Relaxed structures from a DFT study of the etch step (*CH2)(*O)2SiF + HF(g) + HF(g) → (*O)2SiF2 + *CH3 + HF(g) (HF breaking the Si-C back bond, with a second HF as the proton's relay; CH2 in place of one of the site's O neighbours) on α-cristobalite SiO2(101) with 4.9 single silanols per nm²

They can include metastable forms and reference structures, such as a clean host or a free molecule. Learned potentials proposed many of the starting structures, and made any amorphous part.

A slab (CF3H19O62Si32), relaxed in r2SCAN+rVV10 with the first 40 atoms held:
117
Lattice="12.8567 0 0 -2.0524 12.6918 0 0 0 25" pbc="T T F"
H 7.08 2.814 6
H 3.353 5.987 6
H -0.375 9.16 6
H 8.755 12.333 6
H 1.73 0.184 6.474
H 10.859 3.357 6.474
H 7.132 6.53 6.474
H 3.405 9.703 6.474
O 5.86 1.102 7.332
O 2.133 4.275 7.332
O 11.262 7.448 7.332
O 7.535 10.621 7.332
Si 6.589 2.542 7.355
Si 2.862 5.715 7.355
Si -0.866 8.888 7.355
Si 8.264 12.061 7.355
Si 2.254 0.295 7.843
O 9.267 0.518 7.774
Si 11.383 3.467 7.843
O 5.539 3.691 7.774
Si 7.656 6.64 7.843
O 1.812 6.864 7.774
Si 3.929 9.813 7.843
O 10.941 10.037 7.774
O 0 2.816 7.898
O 9.129 5.989 7.898
O 5.402 9.162 7.898
O 1.675 12.335 7.898
Si 5.232 0.017 8.345
O 2.383 1.84 8.29
Si 1.505 3.19 8.345
O 11.512 5.013 8.29
Si 10.634 6.363 8.345
O 7.785 8.186 8.29
Si 6.907 9.536 8.345
O 4.058 11.358 8.29
O 7.806 2.577 8.414
O 4.078 5.75 8.414
O 0.351 8.923 8.414
O 9.481 12.096 8.414
Si 5.379 4.893 8.846
Si 10.781 11.239 8.847
Si 9.101 1.712 8.857
O 10.403 2.672 8.863
O 6.681 5.85 8.863
Si 1.65 8.063 8.851
O 2.952 9.019 8.864
O -0.775 12.194 8.863
O 5.215 0.658 9.825
O 1.561 3.868 9.808
O 10.658 7.022 9.819
O 6.914 10.171 9.831
O 5.219 4.294 10.336
O 1.453 7.466 10.339
O 10.589 10.659 10.342
O 8.902 1.115 10.352
O 0.157 2.2 11.211
Si 4.564 0.435 11.284
Si 0.915 3.626 11.259
O 9.177 5.47 11.305
Si 10.017 6.854 11.281
O 5.509 8.528 11.31
Si 6.269 9.952 11.292
O 1.745 11.702 11.3
O 3.568 1.656 11.638
O -0.125 4.818 11.595
O 9.046 8.09 11.623
O 5.254 11.159 11.634
Si 9.489 1.376 11.849
Si -1.725 10.891 11.85
Si 5.723 4.521 11.855
Si 1.982 7.673 11.858
O 10.974 0.744 11.987
O 9.662 2.988 12.042
O 3.446 7.026 12.049
O 7.195 3.875 12.096
O -0.291 10.193 12.06
O 5.866 6.087 12.202
O 2.116 9.243 12.203
O -1.536 12.459 12.179
Si 12.506 1.121 12.306
Si 8.739 4.277 12.289
O 5.755 0.462 12.375
O 2.061 3.649 12.398
O 11.192 6.825 12.39
Si 4.974 7.427 12.38
O 7.445 10.007 12.405
Si 1.243 10.592 12.377
Si -0.352 5.944 12.737
Si 3.388 2.8 12.781
O 4.682 3.771 12.826
O 0.936 6.913 12.84
Si 8.796 9.209 12.772
Si 4.974 12.255 12.796
O 10.06 10.211 12.855
C 8.453 0.636 13.193
H 9.141 0.072 13.83
H 8.042 1.44 13.814
O -0.195 1.757 13.798
O 8.929 4.753 13.864
O 5.065 7.995 13.89
O 1.355 11.163 13.885
O -0.756 5.228 14.15
F 4.519 11.446 14.095
H 0.665 1.639 14.222
O 3.1 2.175 14.244
H 9.842 4.854 14.175
O 8.488 8.534 14.218
H 5.932 8.153 14.276
H 2.227 11.193 14.291
H -0.268 4.437 14.399
H 9.218 8.175 14.725
H 3.892 1.958 14.758
H 7.809 4.377 14.839
F 5.756 1.966 15.155
H 6.209 2.797 15.223
F 7.059 4.129 15.402

A slab (CF3H19O62Si32), relaxed in r2SCAN+rVV10 with the first 40 atoms held:
117
Lattice="12.8567 0 0 -2.0524 12.6918 0 0 0 25" pbc="T T F"
H 7.08 2.814 6
H 3.353 5.987 6
H -0.375 9.16 6
H 8.755 12.333 6
H 1.73 0.184 6.474
H 10.859 3.357 6.474
H 7.132 6.53 6.474
H 3.405 9.703 6.474
O 5.86 1.102 7.332
O 2.133 4.275 7.332
O 11.262 7.448 7.332
O 7.535 10.621 7.332
Si 6.589 2.542 7.355
Si 2.862 5.715 7.355
Si -0.866 8.888 7.355
Si 8.264 12.061 7.355
Si 2.254 0.295 7.843
O 9.267 0.518 7.774
Si 11.383 3.467 7.843
O 5.539 3.691 7.774
Si 7.656 6.64 7.843
O 1.812 6.864 7.774
Si 3.929 9.813 7.843
O 10.941 10.037 7.774
O 0 2.816 7.898
O 9.129 5.989 7.898
O 5.402 9.162 7.898
O 1.675 12.335 7.898
Si 5.232 0.017 8.345
O 2.383 1.84 8.29
Si 1.505 3.19 8.345
O 11.512 5.013 8.29
Si 10.634 6.363 8.345
O 7.785 8.186 8.29
Si 6.907 9.536 8.345
O 4.058 11.358 8.29
O 7.806 2.577 8.414
O 4.078 5.75 8.414
O 0.351 8.923 8.414
O 9.481 12.096 8.414
Si 5.376 4.891 8.85
Si 9.103 1.714 8.86
O 10.407 2.671 8.863
O 6.679 5.845 8.867
Si 1.649 8.064 8.854
O 2.954 9.019 8.864
Si 10.779 11.238 8.852
O -0.774 12.193 8.863
O 5.234 0.65 9.829
O 1.556 3.896 9.79
O 10.676 7.035 9.809
O 6.912 10.162 9.832
O 10.571 10.67 10.348
O 8.91 1.144 10.365
O 5.194 4.292 10.35
O 1.455 7.485 10.35
O 0.282 2.17 11.236
O 9.184 5.427 11.212
Si 4.588 0.399 11.283
Si 0.952 3.638 11.253
Si 10.011 6.817 11.255
O 5.532 8.498 11.325
Si 6.278 9.933 11.295
O 1.773 11.669 11.294
O 3.574 1.613 11.63
O -0.125 4.779 11.622
O 9.022 8.04 11.603
O 5.247 11.134 11.626
Si 9.506 1.401 11.863
Si 5.742 4.503 11.855
Si 1.96 7.681 11.88
Si -1.751 10.865 11.865
O 11.007 0.798 11.965
O -0.303 10.183 12.035
O 9.656 3 12.12
O 7.215 3.896 12.092
O 3.428 7.043 12.074
O -1.56 12.426 12.235
Si 12.539 1.126 12.324
O 2.168 3.741 12.321
Si 8.761 4.323 12.321
O 5.803 6.052 12.259
O 2.09 9.242 12.265
O 5.77 0.448 12.39
O 11.175 6.787 12.376
Si 4.958 7.429 12.407
O 7.46 10.01 12.397
Si 1.218 10.596 12.388
Si 3.371 2.761 12.75
Si -0.368 5.921 12.75
O 0.913 6.9 12.839
Si 8.779 9.147 12.763
Si 5.002 12.233 12.791
O 4.773 3.63 12.871
O 10.048 10.144 12.855
C 8.493 0.596 13.185
O -0.171 1.794 13.804
O 8.966 4.946 13.81
H 7.138 12.683 13.775
H 8.122 1.38 13.855
O 5.069 8.009 13.909
O 1.265 11.233 13.871
H 5.679 3.023 14.065
H 9.872 4.929 14.15
F 4.562 11.433 14.096
H 0.711 1.737 14.197
O 2.935 2.164 14.183
O -0.749 5.213 14.167
O 8.43 8.43 14.178
H 5.941 8.218 14.259
H 2.105 11.398 14.312
H -0.345 4.362 14.363
H 8.84 7.584 14.378
H 3.455 1.474 14.63
F 6.17 2.589 14.77
H 5.387 1.305 15.283
F 4.748 0.623 15.449

A slab (CF3H19O62Si32), relaxed in r2SCAN+rVV10 with the first 40 atoms held:
117
Lattice="12.8567 0 0 -2.0524 12.6918 0 0 0 25" pbc="T T F"
H 7.08 2.814 6
H 3.353 5.987 6
H -0.375 9.16 6
H 8.755 12.333 6
H 1.73 0.184 6.474
H 10.859 3.357 6.474
H 7.132 6.53 6.474
H 3.405 9.703 6.474
O 5.86 1.102 7.332
O 2.133 4.275 7.332
O 11.262 7.448 7.332
O 7.535 10.621 7.332
Si 6.589 2.542 7.355
Si 2.862 5.715 7.355
Si -0.866 8.888 7.355
Si 8.264 12.061 7.355
Si 2.254 0.295 7.843
O 9.267 0.518 7.774
Si 11.383 3.467 7.843
O 5.539 3.691 7.774
Si 7.656 6.64 7.843
O 1.812 6.864 7.774
Si 3.929 9.813 7.843
O 10.941 10.037 7.774
O 0 2.816 7.898
O 9.129 5.989 7.898
O 5.402 9.162 7.898
O 1.675 12.335 7.898
Si 5.232 0.017 8.345
O 2.383 1.84 8.29
Si 1.505 3.19 8.345
O 11.512 5.013 8.29
Si 10.634 6.363 8.345
O 7.785 8.186 8.29
Si 6.907 9.536 8.345
O 4.058 11.358 8.29
O 7.806 2.577 8.414
O 4.078 5.75 8.414
O 0.351 8.923 8.414
O 9.481 12.096 8.414
Si 5.37 4.892 8.839
Si 9.102 1.714 8.863
O 10.406 2.671 8.865
O 6.681 5.838 8.87
Si 1.651 8.064 8.851
O 2.954 9.021 8.862
Si 10.78 11.238 8.853
O -0.774 12.194 8.863
O 5.25 0.66 9.824
O 1.553 3.886 9.796
O 10.683 6.997 9.829
O 6.933 10.168 9.828
O 5.123 4.287 10.324
O 1.478 7.479 10.344
O 8.899 1.153 10.371
O 10.592 10.672 10.354
Si 4.612 0.396 11.277
O 0.297 2.171 11.27
Si 0.975 3.636 11.274
O 9.249 5.399 11.312
Si 10.078 6.788 11.306
O 5.605 8.451 11.295
Si 6.317 9.903 11.292
O 1.783 11.675 11.264
O 3.608 1.608 11.644
O 9.085 8.013 11.644
O 5.258 11.072 11.64
O -0.088 4.782 11.66
Si 5.743 4.469 11.794
O 11.011 0.778 11.924
Si 9.503 1.365 11.872
O 7.205 3.803 11.897
Si 2.016 7.688 11.86
Si -1.719 10.868 11.869
O 3.484 7.04 12.041
O -0.266 10.193 12.043
O 9.625 2.953 12.211
O 5.856 6.007 12.232
O 2.154 9.255 12.22
O -1.546 12.429 12.246
Si 12.53 1.117 12.329
O 2.206 3.724 12.327
Si 8.702 4.27 12.319
O 5.802 0.419 12.377
O 11.249 6.768 12.415
Si 5.02 7.392 12.379
O 7.499 9.983 12.393
Si 1.263 10.594 12.366
Si 3.405 2.75 12.766
Si -0.274 5.925 12.804
O 0.98 6.94 12.842
Si 8.825 9.138 12.778
Si 5.005 12.178 12.795
O 4.808 3.629 12.868
O 10.087 10.143 12.864
C 8.518 0.51 13.192
H 7.173 12.567 13.738
O -0.264 1.764 13.822
O 8.731 4.918 13.811
H 8.179 1.274 13.901
O 5.146 7.969 13.881
O 1.371 11.229 13.851
H 5.726 3.237 14.045
F 4.533 11.382 14.095
O 3.01 2.161 14.211
H 6.025 8.163 14.226
O 8.469 8.452 14.208
H 0.601 1.772 14.252
H 12.127 4.355 14.32
O -0.411 5.26 14.269
H 2.226 11.226 14.293
H 8.273 4.439 14.508
H 8.989 7.694 14.487
H 3.583 1.52 14.661
F 6.333 2.965 14.757
H 5.623 1.612 15.343
F 5.05 0.876 15.492

A slab (CF3H19O62Si32), relaxed in r2SCAN+rVV10 with the first 40 atoms held:
117
Lattice="12.8567 0 0 -2.0524 12.6918 0 0 0 25" pbc="T T F"
H 7.08 2.814 6
H 3.353 5.987 6
H -0.375 9.16 6
H 8.755 12.333 6
H 1.73 0.184 6.474
H 10.859 3.357 6.474
H 7.132 6.53 6.474
H 3.405 9.703 6.474
O 5.86 1.102 7.332
O 2.133 4.275 7.332
O 11.262 7.448 7.332
O 7.535 10.621 7.332
Si 6.589 2.542 7.355
Si 2.862 5.715 7.355
Si -0.866 8.888 7.355
Si 8.264 12.061 7.355
Si 2.254 0.295 7.843
O 9.267 0.518 7.774
Si 11.383 3.467 7.843
O 5.539 3.691 7.774
Si 7.656 6.64 7.843
O 1.812 6.864 7.774
Si 3.929 9.813 7.843
O 10.941 10.037 7.774
O 0 2.816 7.898
O 9.129 5.989 7.898
O 5.402 9.162 7.898
O 1.675 12.335 7.898
Si 5.232 0.017 8.345
O 2.383 1.84 8.29
Si 1.505 3.19 8.345
O 11.512 5.013 8.29
Si 10.634 6.363 8.345
O 7.785 8.186 8.29
Si 6.907 9.536 8.345
O 4.058 11.358 8.29
O 7.806 2.577 8.414
O 4.078 5.75 8.414
O 0.351 8.923 8.414
O 9.481 12.096 8.414
Si 10.775 11.236 8.848
Si 9.104 1.716 8.856
O 10.407 2.672 8.863
Si 5.379 4.891 8.852
O 6.678 5.85 8.862
Si 1.65 8.064 8.855
O 2.952 9.022 8.863
O -0.774 12.187 8.865
O 5.218 0.622 9.848
O 1.556 3.88 9.799
O 10.676 7.038 9.808
O 6.927 10.168 9.829
O 5.219 4.29 10.345
O 10.521 10.659 10.332
O 8.916 1.141 10.363
O 1.47 7.486 10.353
O 0.24 2.159 11.218
O 9.169 5.437 11.206
Si 4.561 0.403 11.305
Si 0.929 3.62 11.255
Si 10.006 6.819 11.251
O 5.508 8.516 11.297
Si 6.283 9.93 11.282
O 1.734 11.682 11.353
O -0.144 4.775 11.605
O 9.018 8.044 11.599
O 5.264 11.148 11.604
O 3.582 1.631 11.67
Si 11.084 10.842 11.837
Si 9.518 1.422 11.852
Si 5.735 4.507 11.867
Si 1.962 7.684 11.887
O -0.338 10.121 11.945
O 10.997 0.781 11.996
O 9.671 3.019 12.093
O 7.213 3.891 12.104
O 3.435 7.062 12.103
O 5.837 6.076 12.216
O -1.559 12.403 12.196
Si 12.543 1.103 12.317
Si 8.754 4.329 12.313
O 2.066 9.245 12.281
O 5.747 0.407 12.423
O 2.105 3.699 12.359
O 11.167 6.784 12.376
Si 4.976 7.433 12.392
O 7.446 10.002 12.404
Si 1.148 10.572 12.391
Si -0.374 5.915 12.736
Si 5.025 12.253 12.747
Si 3.384 2.804 12.779
O 4.712 3.724 12.846
O 0.912 6.887 12.831
Si 8.771 9.143 12.762
O 10.035 10.144 12.856
C 8.472 0.652 13.177
H 9.164 0.093 13.815
H 8.054 1.457 13.793
O -0.139 1.748 13.802
O 8.985 4.934 13.807
O 5.143 8.027 13.888
O 1.04 11.137 13.893
H 9.902 4.929 14.119
F 4.673 11.4 14.091
H 0.754 1.71 14.173
O 2.966 2.202 14.223
O -0.757 5.212 14.157
H 6.041 8.138 14.22
O 8.417 8.421 14.176
H -0.3 4.398 14.389
H 8.861 7.595 14.39
H 1.717 11.632 14.363
H 3.57 1.638 14.724
F 4.384 0.265 15.592
H 4.777 11.867 15.6
H 5.221 0.114 16.024
F 4.595 12.336 16.405

A slab (CF2H18O62Si32), relaxed in r2SCAN+rVV10 with the first 40 atoms held:
115
Lattice="12.8567 0 0 -2.0524 12.6918 0 0 0 25" pbc="T T F"
H 7.08 2.814 6
H 3.353 5.987 6
H -0.375 9.16 6
H 8.755 12.333 6
H 1.73 0.184 6.474
H 10.859 3.357 6.474
H 7.132 6.53 6.474
H 3.405 9.703 6.474
O 5.86 1.102 7.332
O 2.133 4.275 7.332
O 11.262 7.448 7.332
O 7.535 10.621 7.332
Si 6.589 2.542 7.355
Si 2.862 5.715 7.355
Si -0.866 8.888 7.355
Si 8.264 12.061 7.355
Si 2.254 0.295 7.843
O 9.267 0.518 7.774
Si 11.383 3.467 7.843
O 5.539 3.691 7.774
Si 7.656 6.64 7.843
O 1.812 6.864 7.774
Si 3.929 9.813 7.843
O 10.941 10.037 7.774
O 0 2.816 7.898
O 9.129 5.989 7.898
O 5.402 9.162 7.898
O 1.675 12.335 7.898
Si 5.232 0.017 8.345
O 2.383 1.84 8.29
Si 1.505 3.19 8.345
O 11.512 5.013 8.29
Si 10.634 6.363 8.345
O 7.785 8.186 8.29
Si 6.907 9.536 8.345
O 4.058 11.358 8.29
O 7.806 2.577 8.414
O 4.078 5.75 8.414
O 0.351 8.923 8.414
O 9.481 12.096 8.414
O 10.411 2.66 8.845
Si 10.769 11.241 8.849
Si 9.103 1.713 8.865
Si 5.375 4.89 8.855
O 6.677 5.844 8.859
Si 1.648 8.059 8.855
O 2.951 9.019 8.869
O -0.769 12.179 8.865
O 1.625 3.924 9.773
O 10.723 7.06 9.794
O 6.873 10.155 9.841
O 5.252 0.548 9.882
O 5.195 4.29 10.35
O 1.456 7.451 10.343
O 10.448 10.736 10.348
O 8.94 1.175 10.389
O 0.417 2.134 11.149
Si 1.045 3.616 11.232
O 8.974 5.71 11.176
Si 10.028 6.926 11.231
O 5.652 8.272 11.222
O 1.632 11.563 11.227
Si 4.546 0.239 11.298
Si 6.255 9.771 11.276
O -0.083 4.703 11.6
O 9.204 8.256 11.575
O 3.592 1.483 11.66
O 9.836 3.316 11.664
O 5.063 10.794 11.69
Si 9.623 1.698 11.786
O 11.068 0.972 11.937
Si 5.755 4.403 11.868
Si 1.918 7.629 11.886
O -0.487 10.098 11.929
Si 10.989 10.922 11.856
O 7.275 3.873 11.986
O 3.424 7.099 12.098
Si 8.781 4.44 12.155
O -1.543 12.456 12.235
Si 12.614 1.19 12.285
O 2.243 3.681 12.321
O 1.882 9.181 12.302
Si 1.01 10.529 12.322
O 5.751 5.929 12.372
O 11.171 6.7 12.354
Si 4.989 7.345 12.391
O 7.383 9.952 12.412
O 5.648 0.069 12.507
Si 3.436 2.673 12.746
Si -0.378 5.823 12.726
O 4.822 3.493 12.832
O 0.91 6.791 12.84
Si 8.771 9.227 12.788
O 9.928 10.344 12.932
Si 4.435 11.47 12.992
H 7.638 1.46 13.279
C 8.722 1.429 13.354
O -0.059 1.917 13.738
O 9.042 4.872 13.703
H 9.036 0.508 13.83
O 5.171 8.07 13.827
F 3.494 10.493 13.797
O 0.97 11.272 13.777
H 9.018 2.246 14.018
H 9.968 4.888 13.99
H 0.837 1.881 14.107
O -0.778 5.086 14.125
F 5.493 11.785 14.099
O 2.965 2.02 14.166
H -0.446 4.187 14.244
H 6.064 8.123 14.187
O 8.456 8.413 14.157
H 3.231 1.106 14.319
H 8.991 7.65 14.389
H 1.586 10.918 14.423

A slab (CF2H18O62Si32), relaxed in r2SCAN+rVV10 with the first 40 atoms held:
115
Lattice="12.8567 0 0 -2.0524 12.6918 0 0 0 25" pbc="T T F"
H 7.08 2.814 6
H 3.353 5.987 6
H -0.375 9.16 6
H 8.755 12.333 6
H 1.73 0.184 6.474
H 10.859 3.357 6.474
H 7.132 6.53 6.474
H 3.405 9.703 6.474
O 5.86 1.102 7.332
O 2.133 4.275 7.332
O 11.262 7.448 7.332
O 7.535 10.621 7.332
Si 6.589 2.542 7.355
Si 2.862 5.715 7.355
Si -0.866 8.888 7.355
Si 8.264 12.061 7.355
Si 2.254 0.295 7.843
O 9.267 0.518 7.774
Si 11.383 3.467 7.843
O 5.539 3.691 7.774
Si 7.656 6.64 7.843
O 1.812 6.864 7.774
Si 3.929 9.813 7.843
O 10.941 10.037 7.774
O 0 2.816 7.898
O 9.129 5.989 7.898
O 5.402 9.162 7.898
O 1.675 12.335 7.898
Si 5.232 0.017 8.345
O 2.383 1.84 8.29
Si 1.505 3.19 8.345
O 11.512 5.013 8.29
Si 10.634 6.363 8.345
O 7.785 8.186 8.29
Si 6.907 9.536 8.345
O 4.058 11.358 8.29
O 7.806 2.577 8.414
O 4.078 5.75 8.414
O 0.351 8.923 8.414
O 9.481 12.096 8.414
O 10.411 2.66 8.846
Si 9.103 1.713 8.866
Si 5.375 4.89 8.855
O 6.677 5.844 8.859
Si 1.648 8.059 8.856
O 2.952 9.019 8.869
Si 10.769 11.241 8.85
O -0.769 12.179 8.865
O 1.624 3.918 9.775
O 10.729 7.064 9.791
O 6.871 10.151 9.843
O 5.256 0.548 9.88
O 1.452 7.459 10.346
O 8.937 1.184 10.393
O 5.191 4.292 10.351
O 10.449 10.74 10.351
O 0.4 2.135 11.154
Si 1.04 3.612 11.234
O 8.969 5.715 11.157
Si 10.026 6.929 11.223
O 5.656 8.255 11.218
O 1.63 11.556 11.213
Si 4.545 0.232 11.292
Si 6.25 9.758 11.274
O -0.082 4.707 11.598
O 9.2 8.259 11.563
O 3.587 1.474 11.652
O 9.831 3.327 11.675
O 5.044 10.768 11.682
Si 9.608 1.71 11.796
Si 5.745 4.399 11.871
Si 1.909 7.636 11.891
O -0.495 10.109 11.947
Si 10.977 10.926 11.865
O 11.049 0.981 11.963
O 7.27 3.882 11.987
Si 8.773 4.455 12.149
O 3.415 7.107 12.103
O -1.565 12.461 12.249
Si 12.598 1.198 12.297
O 2.239 3.67 12.322
O 11.163 6.698 12.35
O 1.873 9.187 12.314
Si 1.006 10.538 12.323
O 5.731 5.921 12.387
Si 4.981 7.343 12.393
O 7.374 9.945 12.413
O 5.647 0.057 12.5
Si 3.431 2.658 12.744
Si -0.384 5.824 12.725
O 4.817 3.479 12.831
O 0.901 6.796 12.842
Si 8.762 9.217 12.785
O 9.914 10.339 12.934
Si 4.435 11.459 12.985
H 7.603 1.457 13.262
C 8.686 1.454 13.356
O -0.067 1.931 13.746
O 9.03 4.918 13.691
O 5.167 8.079 13.824
F 3.496 10.5 13.815
O 0.979 11.302 13.768
H 9.014 0.552 13.859
H 8.95 2.293 14.007
H 9.954 4.914 13.985
H 0.831 1.895 14.112
O -0.785 5.082 14.121
O 8.457 8.382 14.144
F 5.517 11.773 14.069
O 2.962 1.99 14.159
H -0.462 4.179 14.233
H 6.061 8.139 14.181
H 3.179 1.057 14.272
H 8.911 7.548 14.298
H 1.615 10.967 14.405

A slab (CF2H18O62Si32), relaxed in r2SCAN+rVV10 with the first 40 atoms held:
115
Lattice="12.8567 0 0 -2.0524 12.6918 0 0 0 25" pbc="T T F"
H 7.08 2.814 6
H 3.353 5.987 6
H -0.375 9.16 6
H 8.755 12.333 6
H 1.73 0.184 6.474
H 10.859 3.357 6.474
H 7.132 6.53 6.474
H 3.405 9.703 6.474
O 5.86 1.102 7.332
O 2.133 4.275 7.332
O 11.262 7.448 7.332
O 7.535 10.621 7.332
Si 6.589 2.542 7.355
Si 2.862 5.715 7.355
Si -0.866 8.888 7.355
Si 8.264 12.061 7.355
Si 2.254 0.295 7.843
O 9.267 0.518 7.774
Si 11.383 3.467 7.843
O 5.539 3.691 7.774
Si 7.656 6.64 7.843
O 1.812 6.864 7.774
Si 3.929 9.813 7.843
O 10.941 10.037 7.774
O 0 2.816 7.898
O 9.129 5.989 7.898
O 5.402 9.162 7.898
O 1.675 12.335 7.898
Si 5.232 0.017 8.345
O 2.383 1.84 8.29
Si 1.505 3.19 8.345
O 11.512 5.013 8.29
Si 10.634 6.363 8.345
O 7.785 8.186 8.29
Si 6.907 9.536 8.345
O 4.058 11.358 8.29
O 7.806 2.577 8.414
O 4.078 5.75 8.414
O 0.351 8.923 8.414
O 9.481 12.096 8.414
O 10.411 2.662 8.846
Si 10.771 11.241 8.847
Si 9.104 1.714 8.859
Si 5.374 4.89 8.85
O 6.674 5.849 8.861
Si 1.645 8.056 8.85
O 2.948 9.019 8.87
O -0.769 12.18 8.864
O 1.634 3.937 9.766
O 10.709 7.047 9.802
O 5.243 0.545 9.886
O 6.899 10.135 9.856
O 5.188 4.281 10.337
O 1.429 7.42 10.32
O 10.471 10.727 10.345
O 8.946 1.159 10.373
O 0.458 2.128 11.124
Si 1.047 3.624 11.221
O 8.984 5.69 11.212
O 1.603 11.599 11.241
Si 4.52 0.276 11.302
Si 10.034 6.91 11.253
O 5.458 8.501 11.344
Si 6.305 9.88 11.33
O -0.102 4.687 11.587
O 9.227 8.248 11.606
O 3.612 1.556 11.655
O 9.816 3.285 11.688
Si 9.65 1.662 11.763
Si 5.759 4.46 11.843
O 5.356 11.134 11.755
O 11.11 0.96 11.875
Si 1.894 7.594 11.859
Si 11.017 10.919 11.85
O 7.254 3.876 11.984
O -0.471 10.074 11.953
O 3.392 7.038 12.065
Si 8.768 4.415 12.181
O 5.799 6.024 12.236
O 1.882 9.154 12.248
O -1.497 12.454 12.21
Si 12.647 1.182 12.251
O 2.225 3.716 12.327
Si 1.033 10.514 12.308
O 11.178 6.671 12.365
Si 4.936 7.373 12.395
O 5.581 0.089 12.539
O 7.428 9.879 12.478
Si 3.446 2.743 12.747
Si -0.381 5.792 12.735
O 4.802 3.61 12.84
O 0.9 6.775 12.837
Si 8.846 9.207 12.85
O 9.965 10.367 12.938
Si 4.476 11.574 13.011
C 8.782 1.281 13.317
H 7.708 1.454 13.295
F 3.706 10.29 13.534
H 9.002 0.271 13.645
O -0.048 1.906 13.709
O 8.971 4.794 13.744
O 1.115 11.262 13.757
O 5.191 7.85 13.927
H 9.868 4.983 14.049
H 0.845 1.88 14.085
H 9.195 1.954 14.075
O -0.737 5.047 14.135
O 2.993 2.09 14.173
H -0.467 4.122 14.209
H 4.701 8.618 14.231
O 8.79 8.457 14.274
F 5.217 11.95 14.342
H 3.386 1.242 14.402
H 8.022 7.913 14.471
H 0.96 10.724 14.536

A slab (CF2H18O62Si32), relaxed in r2SCAN+rVV10 with the first 40 atoms held:
115
Lattice="12.8567 0 0 -2.0524 12.6918 0 0 0 25" pbc="T T F"
H 7.08 2.814 6
H 3.353 5.987 6
H -0.375 9.16 6
H 8.755 12.333 6
H 1.73 0.184 6.474
H 10.859 3.357 6.474
H 7.132 6.53 6.474
H 3.405 9.703 6.474
O 5.86 1.102 7.332
O 2.133 4.275 7.332
O 11.262 7.448 7.332
O 7.535 10.621 7.332
Si 6.589 2.542 7.355
Si 2.862 5.715 7.355
Si -0.866 8.888 7.355
Si 8.264 12.061 7.355
Si 2.254 0.295 7.843
O 9.267 0.518 7.774
Si 11.383 3.467 7.843
O 5.539 3.691 7.774
Si 7.656 6.64 7.843
O 1.812 6.864 7.774
Si 3.929 9.813 7.843
O 10.941 10.037 7.774
O 0 2.816 7.898
O 9.129 5.989 7.898
O 5.402 9.162 7.898
O 1.675 12.335 7.898
Si 5.232 0.017 8.345
O 2.383 1.84 8.29
Si 1.505 3.19 8.345
O 11.512 5.013 8.29
Si 10.634 6.363 8.345
O 7.785 8.186 8.29
Si 6.907 9.536 8.345
O 4.058 11.358 8.29
O 7.806 2.577 8.414
O 4.078 5.75 8.414
O 0.351 8.923 8.414
O 9.481 12.096 8.414
O 10.411 2.663 8.847
Si 5.374 4.89 8.85
Si 1.645 8.056 8.85
Si 10.771 11.241 8.847
Si 9.104 1.714 8.859
O 6.674 5.849 8.861
O 2.948 9.019 8.87
O -0.769 12.18 8.864
O 1.634 3.938 9.766
O 10.71 7.047 9.802
O 5.242 0.545 9.885
O 6.899 10.135 9.857
O 5.19 4.28 10.336
O 1.43 7.416 10.318
O 10.471 10.724 10.345
O 8.945 1.158 10.372
O 0.469 2.124 11.125
Si 1.05 3.623 11.222
O 8.994 5.677 11.209
O 1.6 11.602 11.239
Si 4.518 0.278 11.302
Si 10.036 6.903 11.253
O 5.452 8.511 11.347
Si 6.307 9.885 11.333
O -0.101 4.683 11.59
O 9.224 8.238 11.609
O 3.616 1.561 11.657
O 9.816 3.273 11.703
Si 9.656 1.65 11.761
Si 5.762 4.464 11.841
Si 11.019 10.913 11.849
O 5.37 11.146 11.764
O 11.118 0.952 11.858
Si 1.897 7.592 11.856
O 7.255 3.875 11.986
O -0.469 10.068 11.953
O 3.394 7.036 12.063
Si 12.653 1.176 12.246
Si 8.77 4.409 12.186
O 5.804 6.029 12.226
O 1.887 9.154 12.238
O -1.493 12.448 12.21
O 2.227 3.718 12.328
Si 1.034 10.512 12.303
O 11.182 6.67 12.365
Si 4.937 7.376 12.395
O 5.578 0.086 12.539
O 7.432 9.874 12.479
Si 3.449 2.749 12.749
Si -0.377 5.791 12.736
O 4.802 3.62 12.842
O 0.903 6.775 12.835
Si 8.848 9.201 12.851
O 9.967 10.36 12.936
Si 4.476 11.576 13.015
C 8.803 1.245 13.316
H 7.733 1.444 13.317
F 3.716 10.28 13.523
H 9.005 0.22 13.61
O -0.053 1.898 13.706
O 8.971 4.796 13.746
O 1.118 11.258 13.754
O 5.193 7.844 13.928
H 0.838 1.872 14.088
H 9.247 1.883 14.086
O -0.732 5.048 14.138
H 9.868 4.979 14.054
O 2.997 2.099 14.177
H -0.463 4.124 14.213
H 4.706 8.615 14.232
O 8.792 8.453 14.277
H 3.406 1.263 14.42
F 5.194 11.959 14.356
H 8.028 7.904 14.472
H 0.908 10.732 14.528
